Relaxed surfaces of Ce3Sn (Pm-3m)

Miller indices refer to the conventional cell with roughly a = 4.9 Å. A slab's termination, or an adsorbate's site, needn't be the most stable one. Unless it was free, the lattice is the bulk crystal's, which may come from another functional.

A (100) slab (9 Ce and 3 Sn atoms, net moment 15.9 μB), relaxed in r2SCAN with the first 4 atoms held:
12
Lattice="4.8736 0 0 0 4.8736 0 0 0 27.7641" pbc="T T F"
Sn 0 0 12.664
Ce 2.437 2.437 12.664
Ce 2.437 0 15.1
Ce 0 2.437 15.1
Ce 2.437 2.437 7.432
Sn 0 0 7.852
Ce 2.437 0 10.196
Ce 0 2.437 10.196
Ce 2.437 2.437 17.446
Sn 0 0 17.568
Ce 2.437 0 19.912
Ce 0 2.437 19.912

A (111) slab (12 Ce and 4 Sn atoms, net moment 22.8 μB), relaxed in r2SCAN with the first 8 atoms held:
16
Lattice="6.8924 0 0 3.4462 5.969 0 0 0 24.0214" pbc="T T F"
Sn 3.446 1.99 10.604
Ce 6.892 1.99 10.604
Ce 5.169 4.974 10.604
Ce 8.615 4.974 10.604
Sn 0 0 13.418
Ce 3.446 0 13.418
Ce 1.723 2.984 13.418
Ce 5.169 2.984 13.418
Ce 1.808 1.044 7.772
Ce 5.085 1.044 7.772
Ce 3.446 3.881 7.772
Sn 6.892 3.979 7.812
Ce 1.638 0.946 16.25
Ce 5.254 0.946 16.25
Sn 6.892 3.979 16.21
Ce 3.446 4.077 16.25
